Relaxed structures: amorphous Y0.6Ge0.4O1.24N0.31 on 4H-SiC

The learned potential PET-MAD made the insulator by melting and quenching. DFT then relaxed each cell, the stacks only partly.

A periodic stack with two interfaces, and hydrogen caps where the channel is cut (C120Ge16H24N14O59Si120Y24), relaxed in r2SCAN:
377
Lattice="9.2284 5.328 0 -9.2284 5.328 0 0 0 45.4994" pbc="T T T"
Si 3.077 5.274 0.041
Si -3.082 5.356 -0.003
Si -1.528 7.992 0.111
C -6.147 7.075 0.549
C 0.001 1.753 0.585
C -4.618 4.42 0.617
C -1.541 4.422 0.61
C 1.528 4.409 0.625
C 4.631 4.419 0.621
C 3.076 7.063 0.648
C 6.158 7.067 0.58
C 1.552 9.737 0.593
C -1.523 9.763 0.647
C -3.071 7.105 0.669
C 0.018 7.086 0.651
Si 0 1.774 2.483
Si -7.688 4.438 2.488
Si -4.616 4.441 2.496
Si -1.534 4.44 2.498
Si 1.531 4.437 2.505
Si 4.622 4.44 2.503
Si 7.692 4.449 2.511
Si -6.152 7.098 2.47
Si -3.079 7.107 2.527
Si 0.008 7.102 2.52
Si 3.076 7.102 2.516
Si 6.152 7.098 2.482
C -1.538 0.888 3.142
C 1.538 0.888 3.142
C -6.152 3.552 3.142
C -3.076 3.552 3.142
C 0 3.552 3.142
C 3.076 3.552 3.142
C 6.152 3.552 3.142
C -4.614 6.216 3.142
C -1.538 6.216 3.142
C 1.538 6.216 3.142
C 4.614 6.216 3.142
C 0 8.88 3.142
Si -1.538 0.888 5.036
Si 1.538 0.888 5.036
Si -6.152 3.552 5.036
Si -3.076 3.552 5.036
Si 0 3.552 5.036
Si 3.076 3.552 5.036
Si 6.152 3.552 5.036
Si -4.614 6.216 5.036
Si -1.538 6.216 5.036
Si 1.538 6.216 5.036
Si 4.614 6.216 5.036
Si 0 8.88 5.036
C -3.076 1.776 5.666
C 0 1.776 5.666
C 3.076 1.776 5.666
C -7.69 4.44 5.666
C -4.614 4.44 5.666
C -1.538 4.44 5.666
C 1.538 4.44 5.666
C 4.614 4.44 5.666
C 7.69 4.44 5.666
C -3.076 7.104 5.666
C 0 7.104 5.666
C 3.076 7.104 5.666
Si -3.076 1.776 7.554
Si 0 1.776 7.554
Si 3.076 1.776 7.554
Si -7.69 4.44 7.554
Si -4.614 4.44 7.554
Si -1.538 4.44 7.554
Si 1.538 4.44 7.554
Si 4.614 4.44 7.554
Si 7.69 4.44 7.554
Si -3.076 7.104 7.554
Si 0 7.104 7.554
Si 3.076 7.104 7.554
C 0 0 8.178
C -4.614 2.664 8.178
C -1.538 2.664 8.178
C 1.538 2.664 8.178
C 4.614 2.664 8.178
C -6.152 5.328 8.178
C -3.076 5.328 8.178
C 0 5.328 8.178
C 3.076 5.328 8.178
C 6.152 5.328 8.178
C -1.538 7.992 8.178
C 1.538 7.992 8.178
Si 0 0 10.071
Si -4.614 2.664 10.071
Si -1.538 2.664 10.071
Si 1.538 2.664 10.071
Si 4.614 2.664 10.071
Si -6.152 5.328 10.071
Si -3.076 5.328 10.071
Si 0 5.328 10.071
Si 3.076 5.328 10.071
Si 6.152 5.328 10.071
Si -1.538 7.992 10.071
Si 1.538 7.992 10.071
C -3.076 1.776 10.702
C 0 1.776 10.702
C 3.076 1.776 10.702
C -7.69 4.44 10.702
C -4.614 4.44 10.702
C -1.538 4.44 10.702
C 1.538 4.44 10.702
C 4.614 4.44 10.702
C 7.69 4.44 10.702
C -3.076 7.104 10.702
C 0 7.104 10.702
C 3.076 7.104 10.702
H -3.076 1.776 11.772
H 0 1.776 11.772
H 3.076 1.776 11.772
H -7.69 4.44 11.772
H -4.614 4.44 11.772
H -1.538 4.44 11.772
H 1.538 4.44 11.772
H 4.614 4.44 11.772
H 7.69 4.44 11.772
H -3.076 7.104 11.772
H 0 7.104 11.772
H 3.076 7.104 11.772
H -3.076 1.776 15.632
H 0 1.776 15.632
H 3.076 1.776 15.632
H -7.69 4.44 15.632
H -4.614 4.44 15.632
H -1.538 4.44 15.632
H 1.538 4.44 15.632
H 4.614 4.44 15.632
H 7.69 4.44 15.632
H -3.076 7.104 15.632
H 0 7.104 15.632
H 3.076 7.104 15.632
C -3.076 1.776 16.702
C 0 1.776 16.702
C 3.076 1.776 16.702
C -7.69 4.44 16.702
C -4.614 4.44 16.702
C -1.538 4.44 16.702
C 1.538 4.44 16.702
C 4.614 4.44 16.702
C 7.69 4.44 16.702
C -3.076 7.104 16.702
C 0 7.104 16.702
C 3.076 7.104 16.702
Si 0 0 17.333
Si -4.614 2.664 17.333
Si -1.538 2.664 17.333
Si 1.538 2.664 17.333
Si 4.614 2.664 17.333
Si -6.152 5.328 17.333
Si -3.076 5.328 17.333
Si 0 5.328 17.333
Si 3.076 5.328 17.333
Si 6.152 5.328 17.333
Si -1.538 7.992 17.333
Si 1.538 7.992 17.333
C 0 0 19.227
C -4.614 2.664 19.227
C -1.538 2.664 19.227
C 1.538 2.664 19.227
C 4.614 2.664 19.227
C -6.152 5.328 19.227
C -3.076 5.328 19.227
C 0 5.328 19.227
C 3.076 5.328 19.227
C 6.152 5.328 19.227
C -1.538 7.992 19.227
C 1.538 7.992 19.227
Si -3.076 1.776 19.85
Si 0 1.776 19.85
Si 3.076 1.776 19.85
Si -7.69 4.44 19.85
Si -4.614 4.44 19.85
Si -1.538 4.44 19.85
Si 1.538 4.44 19.85
Si 4.614 4.44 19.85
Si 7.69 4.44 19.85
Si -3.076 7.104 19.85
Si 0 7.104 19.85
Si 3.076 7.104 19.85
C -3.076 1.776 21.738
C 0 1.776 21.738
C 3.076 1.776 21.738
C -7.69 4.44 21.738
C -4.614 4.44 21.738
C -1.538 4.44 21.738
C 1.538 4.44 21.738
C 4.614 4.44 21.738
C 7.69 4.44 21.738
C -3.076 7.104 21.738
C 0 7.104 21.738
C 3.076 7.104 21.738
Si -1.538 0.888 22.369
Si 1.538 0.888 22.369
Si -6.152 3.552 22.369
Si -3.076 3.552 22.369
Si 0 3.552 22.369
Si 3.076 3.552 22.369
Si 6.152 3.552 22.369
Si -4.614 6.216 22.369
Si -1.538 6.216 22.369
Si 1.538 6.216 22.369
Si 4.614 6.216 22.369
Si 0 8.88 22.369
C -1.538 0.888 24.262
C 1.538 0.888 24.262
C -6.152 3.552 24.262
C -3.076 3.552 24.262
C 0 3.552 24.262
C 3.076 3.552 24.262
C 6.152 3.552 24.262
C -4.614 6.216 24.262
C -1.538 6.216 24.262
C 1.538 6.216 24.262
C 4.614 6.216 24.262
C 0 8.88 24.262
Si -3.068 1.779 24.927
Si -0.014 1.781 24.906
Si -7.692 4.442 24.89
Si -1.542 4.447 24.942
Si 1.541 4.446 24.893
Si 7.688 4.447 24.903
Si -4.612 4.455 24.891
Si 4.611 4.452 24.894
Si -6.153 7.102 24.89
Si -3.082 7.11 24.904
Si 0.003 7.108 24.886
Si 3.075 7.109 24.89
C -3.069 1.796 26.829
C -0.03 1.799 26.789
C 3.059 1.778 26.771
C -7.698 4.452 26.779
C -4.613 4.492 26.765
C 1.544 4.461 26.777
C 4.595 4.482 26.767
C 7.685 4.458 26.785
C -3.1 7.143 26.791
C 0.012 7.125 26.752
C 3.073 7.139 26.772
C -1.548 4.485 26.893
Si 1.525 2.68 27.347
Si -0.009 0.013 27.406
Si -4.611 2.728 27.382
Si 4.565 2.721 27.388
Si -6.164 5.332 27.422
Si 0.034 5.382 27.438
Si 3.071 5.377 27.406
Si -1.525 8.007 27.4
Si 1.534 8.013 27.377
Si 6.144 5.329 27.454
Si -3.108 5.393 27.453
Si -1.549 2.704 27.577
O 1.464 2.622 28.994
O 4.426 2.811 29.001
O -4.598 2.879 28.978
O -1.489 7.949 28.994
O 6.072 5.225 29.08
N -9.084 5.382 29.142
O -3.224 5.493 29.148
O 0.239 5.526 29.054
O 3.032 5.505 29.073
O 1.556 8.05 29.08
N -6.215 5.19 29.176
N -1.447 2.712 29.325
Ge -0.012 1.765 29.813
Ge 1.491 9.763 29.965
Ge -4.703 5.266 30.163
Ge 1.711 6.301 30.18
Y -3.024 8.355 30.33
Y 5.113 6.746 30.354
Y 2.845 3.127 30.701
Y -1.003 5.137 30.992
O 1.478 4.728 31.152
O -4.929 6.763 31.173
O 0.358 6.861 31.23
O 3.052 6.952 31.287
O 0.72 1.931 31.388
O -4.249 4.24 31.532
O 4.661 4.46 31.597
N 1.43 9.68 31.742
O -2.23 6.828 31.808
O 7.334 4.353 31.864
O 6.054 6.822 32.427
Ge 5.944 5.044 32.638
Y -0.402 8.24 32.65
Y 3.106 8.637 32.79
Y -3.893 6.093 33.065
Y 1.479 0.921 33.21
O 2.45 2.993 33.156
Y 1.583 5.473 33.241
N -0.597 4.854 33.401
O -5.833 5.3 33.9
N 1.48 7.636 33.924
Y -2.016 1.835 34.351
O 6.053 5.098 34.376
O -4.331 8.051 34.483
Ge 3.184 3.207 34.74
O -1.416 8.449 34.711
O -0.102 0.904 34.751
O -3.1 5.255 34.915
Ge -1.304 5.132 35.041
O 2.928 4.894 35.094
Ge -2.952 8.876 35.493
O 2.521 2.006 35.826
O -3.686 2.194 35.794
O -1.307 3.462 35.855
Y 0.659 8.195 35.877
Y -4.893 5.819 36.358
N -0.473 6.082 36.395
O -3.152 7.381 36.588
O 5.821 4.627 36.839
Y 0.661 1.177 36.945
O -7.276 4.625 36.914
Y 4.051 6.089 36.867
Ge -2.652 2.965 37.013
Ge -1.607 7.119 37.433
N 2.036 7.198 37.49
O -0.937 8.781 37.486
O -1.608 1.726 37.674
O -3.577 4.274 37.672
O 3.134 4.559 38.052
Y 1.117 5.068 38.088
O -5.137 6.545 38.371
Ge 2.204 8.757 38.358
O 1.316 2.52 38.673
Y 7.062 5.07 38.669
O 4.992 6.807 38.839
N -1.95 6.523 39.037
O 0.009 0.184 39.077
Y 3.935 3.145 39.477
Y -3.825 5.423 39.637
Ge 0.879 1.41 39.986
O 0.578 5.337 40.145
O 5.946 4.161 40.321
Ge -0.912 6.264 40.439
Ge 4.633 7.253 40.498
O -4.739 3.79 40.879
O -7.193 5.818 40.981
O -0.14 2.15 41.209
O 2.564 3.324 41.159
O -1.878 4.946 41.191
O -4.323 7.003 41.174
N 3.049 6.907 41.338
O 6.162 7.083 41.359
N -0.642 7.691 41.522
Y 2.395 9.231 41.925
Y 0.736 4.02 42.025
Y -2.956 8.354 42.187
Y -1.441 0.883 42.536
Y -3.11 3.801 42.553
Y -6.057 7.132 42.571
Ge 3.232 6.802 43.114
Ge -0.065 7.124 43.132
O -6.212 5.211 43.743
N -0.011 5.421 43.725
N 1.603 7.793 43.708
O -1.584 2.654 43.809
O 1.521 2.728 43.8
O 6.293 5.132 43.78
N 4.468 7.935 43.767
O -4.493 8.016 43.848
O 0.022 10.59 43.811
O 3.067 5.231 43.887
O -3.144 5.425 43.904
O -1.435 7.976 43.972
Si 1.525 2.66 45.427
Si -6.15 5.28 45.393
Si 0 5.328 45.438
Si 6.172 5.276 45.405
Si 0.018 10.624 45.426
Si -1.539 2.656 45.465
Si -4.582 7.988 45.471
Si 1.564 7.963 45.48
Si 4.597 7.974 45.467

A periodic stack with two interfaces, and hydrogen caps where the channel is cut (C120Ge16H24N14O59Si120Y24), relaxed in r2SCAN:
377
Lattice="9.2284 5.328 0 -9.2284 5.328 0 0 0 45.1275" pbc="T T T"
Si 3.128 5.311 0.036
Si -6.141 5.273 0.106
Si -3.128 5.301 0.088
Si -0.024 5.323 0.069
C -3.038 1.762 0.63
C -0.014 1.755 0.576
C 3.03 1.764 0.579
C 4.668 4.424 0.588
C 1.548 4.455 0.636
C -3.122 7.09 0.641
C -0.022 7.118 0.551
C 3.092 7.08 0.631
C -1.507 9.719 0.566
C 1.537 9.729 0.617
C -4.628 4.381 0.688
C -1.549 4.435 0.664
Si -3.07 1.775 2.51
Si -0.004 1.768 2.49
Si 3.067 1.775 2.502
Si -4.617 4.423 2.542
Si -1.54 4.435 2.53
Si 1.54 4.442 2.523
Si 4.631 4.437 2.496
Si -3.082 7.109 2.512
Si -0.005 7.115 2.485
Si 3.078 7.102 2.51
Si -1.531 9.755 2.483
Si 1.533 9.756 2.511
C -1.538 0.888 3.142
C 1.538 0.888 3.142
C -6.152 3.552 3.142
C -3.076 3.552 3.142
C 0 3.552 3.142
C 3.076 3.552 3.142
C 6.152 3.552 3.142
C -4.614 6.216 3.142
C -1.538 6.216 3.142
C 1.538 6.216 3.142
C 4.614 6.216 3.142
C 0 8.88 3.142
Si -1.538 0.888 5.036
Si 1.538 0.888 5.036
Si -6.152 3.552 5.036
Si -3.076 3.552 5.036
Si 0 3.552 5.036
Si 3.076 3.552 5.036
Si 6.152 3.552 5.036
Si -4.614 6.216 5.036
Si -1.538 6.216 5.036
Si 1.538 6.216 5.036
Si 4.614 6.216 5.036
Si 0 8.88 5.036
C -3.076 1.776 5.666
C 0 1.776 5.666
C 3.076 1.776 5.666
C -7.69 4.44 5.666
C -4.614 4.44 5.666
C -1.538 4.44 5.666
C 1.538 4.44 5.666
C 4.614 4.44 5.666
C 7.69 4.44 5.666
C -3.076 7.104 5.666
C 0 7.104 5.666
C 3.076 7.104 5.666
Si -3.076 1.776 7.554
Si 0 1.776 7.554
Si 3.076 1.776 7.554
Si -7.69 4.44 7.554
Si -4.614 4.44 7.554
Si -1.538 4.44 7.554
Si 1.538 4.44 7.554
Si 4.614 4.44 7.554
Si 7.69 4.44 7.554
Si -3.076 7.104 7.554
Si 0 7.104 7.554
Si 3.076 7.104 7.554
C 0 0 8.178
C -4.614 2.664 8.178
C -1.538 2.664 8.178
C 1.538 2.664 8.178
C 4.614 2.664 8.178
C -6.152 5.328 8.178
C -3.076 5.328 8.178
C 0 5.328 8.178
C 3.076 5.328 8.178
C 6.152 5.328 8.178
C -1.538 7.992 8.178
C 1.538 7.992 8.178
Si 0 0 10.071
Si -4.614 2.664 10.071
Si -1.538 2.664 10.071
Si 1.538 2.664 10.071
Si 4.614 2.664 10.071
Si -6.152 5.328 10.071
Si -3.076 5.328 10.071
Si 0 5.328 10.071
Si 3.076 5.328 10.071
Si 6.152 5.328 10.071
Si -1.538 7.992 10.071
Si 1.538 7.992 10.071
C -3.076 1.776 10.702
C 0 1.776 10.702
C 3.076 1.776 10.702
C -7.69 4.44 10.702
C -4.614 4.44 10.702
C -1.538 4.44 10.702
C 1.538 4.44 10.702
C 4.614 4.44 10.702
C 7.69 4.44 10.702
C -3.076 7.104 10.702
C 0 7.104 10.702
C 3.076 7.104 10.702
H -3.076 1.776 11.772
H 0 1.776 11.772
H 3.076 1.776 11.772
H -7.69 4.44 11.772
H -4.614 4.44 11.772
H -1.538 4.44 11.772
H 1.538 4.44 11.772
H 4.614 4.44 11.772
H 7.69 4.44 11.772
H -3.076 7.104 11.772
H 0 7.104 11.772
H 3.076 7.104 11.772
H -3.076 1.776 15.632
H 0 1.776 15.632
H 3.076 1.776 15.632
H -7.69 4.44 15.632
H -4.614 4.44 15.632
H -1.538 4.44 15.632
H 1.538 4.44 15.632
H 4.614 4.44 15.632
H 7.69 4.44 15.632
H -3.076 7.104 15.632
H 0 7.104 15.632
H 3.076 7.104 15.632
C -3.076 1.776 16.702
C 0 1.776 16.702
C 3.076 1.776 16.702
C -7.69 4.44 16.702
C -4.614 4.44 16.702
C -1.538 4.44 16.702
C 1.538 4.44 16.702
C 4.614 4.44 16.702
C 7.69 4.44 16.702
C -3.076 7.104 16.702
C 0 7.104 16.702
C 3.076 7.104 16.702
Si 0 0 17.333
Si -4.614 2.664 17.333
Si -1.538 2.664 17.333
Si 1.538 2.664 17.333
Si 4.614 2.664 17.333
Si -6.152 5.328 17.333
Si -3.076 5.328 17.333
Si 0 5.328 17.333
Si 3.076 5.328 17.333
Si 6.152 5.328 17.333
Si -1.538 7.992 17.333
Si 1.538 7.992 17.333
C 0 0 19.227
C -4.614 2.664 19.227
C -1.538 2.664 19.227
C 1.538 2.664 19.227
C 4.614 2.664 19.227
C -6.152 5.328 19.227
C -3.076 5.328 19.227
C 0 5.328 19.227
C 3.076 5.328 19.227
C 6.152 5.328 19.227
C -1.538 7.992 19.227
C 1.538 7.992 19.227
Si -3.076 1.776 19.85
Si 0 1.776 19.85
Si 3.076 1.776 19.85
Si -7.69 4.44 19.85
Si -4.614 4.44 19.85
Si -1.538 4.44 19.85
Si 1.538 4.44 19.85
Si 4.614 4.44 19.85
Si 7.69 4.44 19.85
Si -3.076 7.104 19.85
Si 0 7.104 19.85
Si 3.076 7.104 19.85
C -3.076 1.776 21.738
C 0 1.776 21.738
C 3.076 1.776 21.738
C -7.69 4.44 21.738
C -4.614 4.44 21.738
C -1.538 4.44 21.738
C 1.538 4.44 21.738
C 4.614 4.44 21.738
C 7.69 4.44 21.738
C -3.076 7.104 21.738
C 0 7.104 21.738
C 3.076 7.104 21.738
Si -1.538 0.888 22.369
Si 1.538 0.888 22.369
Si -6.152 3.552 22.369
Si -3.076 3.552 22.369
Si 0 3.552 22.369
Si 3.076 3.552 22.369
Si 6.152 3.552 22.369
Si -4.614 6.216 22.369
Si -1.538 6.216 22.369
Si 1.538 6.216 22.369
Si 4.614 6.216 22.369
Si 0 8.88 22.369
C -1.538 0.888 24.262
C 1.538 0.888 24.262
C -6.152 3.552 24.262
C -3.076 3.552 24.262
C 0 3.552 24.262
C 3.076 3.552 24.262
C 6.152 3.552 24.262
C -4.614 6.216 24.262
C -1.538 6.216 24.262
C 1.538 6.216 24.262
C 4.614 6.216 24.262
C 0 8.88 24.262
Si -3.069 1.783 24.916
Si -0.009 1.789 24.906
Si 3.072 1.774 24.865
Si -4.616 4.435 24.891
Si -1.536 4.437 24.916
Si 1.539 4.448 24.881
Si 4.613 4.443 24.88
Si -3.075 7.099 24.884
Si 0.001 7.109 24.901
Si 3.073 7.102 24.903
Si -1.529 9.767 24.895
Si 1.536 9.768 24.897
C 3.069 1.786 26.73
C -3.064 1.794 26.816
C -0.011 1.827 26.813
C -4.622 4.434 26.778
C 4.626 4.44 26.77
C -7.695 4.465 26.788
C 1.546 4.472 26.757
C -3.081 7.097 26.794
C -0.004 7.125 26.794
C 3.067 7.109 26.808
C -1.515 9.773 26.779
C -1.534 4.455 26.852
Si 4.599 2.655 27.311
Si 0.008 0.055 27.397
Si 1.558 2.704 27.359
Si -3.103 5.317 27.388
Si 3.103 5.322 27.391
Si 6.181 5.331 27.398
Si -6.155 5.355 27.391
Si 0.018 5.356 27.42
Si -1.545 8.002 27.419
Si 1.527 8.035 27.448
Si 4.61 7.981 27.433
Si -1.547 2.687 27.561
O 0.03 0.204 29.027
O 1.69 2.81 28.982
O 6.217 5.279 28.991
O -6.13 5.39 29.013
O -4.677 7.927 28.983
O -3.171 5.293 29.085
O 0.16 5.426 29.083
O -1.623 7.971 29.067
O 4.601 7.991 29.078
N 3.107 5.294 29.206
N 1.531 8.016 29.199
N -1.526 2.753 29.348
Ge 1.603 6.282 29.748
Ge 3.514 3.662 29.999
Ge -2.579 3.932 30.184
Y -6.045 3.88 30.372
Y 0.456 1.866 30.482
Y -3.059 7.184 30.533
Y -0.526 9.356 30.514
Y 5.514 6.23 30.704
O 4.918 4 31.102
O 2.666 2.557 31.159
O -3.751 3.258 31.39
O -2.135 5.225 31.393
O 1.553 6.319 31.471
O -8.125 5.032 31.591
O 7.302 5.365 31.644
O -1.411 7.865 31.942
O -5.571 5.217 32.189
O 0.09 3.469 32.261
Y -0.304 5.894 32.437
Ge -5.71 7.057 32.49
N -4.041 7.268 32.998
Y 6.387 3.988 33.118
O 4.249 5.976 33.098
Y -3.625 4.768 33.291
Y -7.327 4.786 33.59
Ge 1.005 3.126 33.698
N 2.252 1.858 33.809
Ge 2.907 6.268 34.143
N 1.861 7.755 34.126
O 1.612 4.842 34.245
O -1.661 5.59 34.157
O 6.68 5.746 34.596
O -3.989 3.175 34.773
O 0.098 9.677 34.936
O 0 2.777 35.142
O -5.404 5.41 35.094
Ge 5.537 6.876 35.298
O -2.754 8.035 35.307
Y -5.083 7.475 35.485
Ge -1.714 6.65 35.556
Ge 0.88 8.172 35.634
N 3.904 6.19 35.808
Y -0.855 0.796 35.912
N -0.078 6.781 36.35
Y 0.898 4.377 36.434
O -2.586 5.531 36.687
O -2.718 1.875 36.817
O 2.544 3.044 36.812
Y -5.313 4.095 36.797
O 1.798 8.975 36.917
Ge 3.78 6.127 37.632
O -4.41 7.295 37.746
O 8.425 5.386 37.919
O 2.131 5.558 38.015
Ge -3.006 6.388 38.167
O -0.257 3.824 38.337
O 4.801 4.845 38.312
N 4.21 7.696 38.474
O -6.01 5.13 38.643
Y 3.349 3.284 38.828
O -1.795 7.451 38.803
Y -2.687 2.638 38.897
Y 0.25 6.524 38.928
O -3.48 4.874 39.038
Y -8.244 4.997 39.044
Y 6.832 4.413 39.323
O 1.385 8.202 39.651
Ge 0.253 3.206 39.926
Ge 3.143 7.968 39.92
Ge -4.921 5.476 40.134
O 0.635 1.542 40.317
O 1.715 4.005 40.427
O 6.406 6.401 40.414
O -5.769 7.022 40.371
O -0.624 9.869 40.601
O -1.305 3.319 40.727
O 3.122 6.511 40.908
N -5.69 4.039 41.048
O -0.17 6.256 41.018
O 5.639 3.716 41.062
O -3.466 6.221 41.186
Y -1.133 1.179 42.033
Y 4.882 5.784 42.099
Y -0.089 8.404 42.071
Y 1.574 5.419 42.203
Y -1.796 4.944 42.258
Ge -3.409 7.735 42.31
Y 2.636 1.599 42.389
Ge -5.911 3.44 42.816
N -1.825 7.792 43.245
N 1.723 7.931 43.287
N 4.391 2.558 43.352
O -1.507 2.808 43.448
N 4.709 7.834 43.375
O 0.112 10.579 43.381
O 1.385 2.876 43.452
O -6.128 5.12 43.548
O 3.236 5.267 43.518
O 6.479 5.473 43.461
O -3.267 5.266 43.629
O -0.071 5.321 43.559
Si -1.635 7.931 45.008
Si -1.541 2.689 45.091
Si 1.478 2.709 45.106
Si 6.241 5.338 45.103
Si 1.571 7.95 45.063
Si 4.666 7.928 45.103
Si -4.649 7.962 45.066
Si 0.03 10.617 45.057
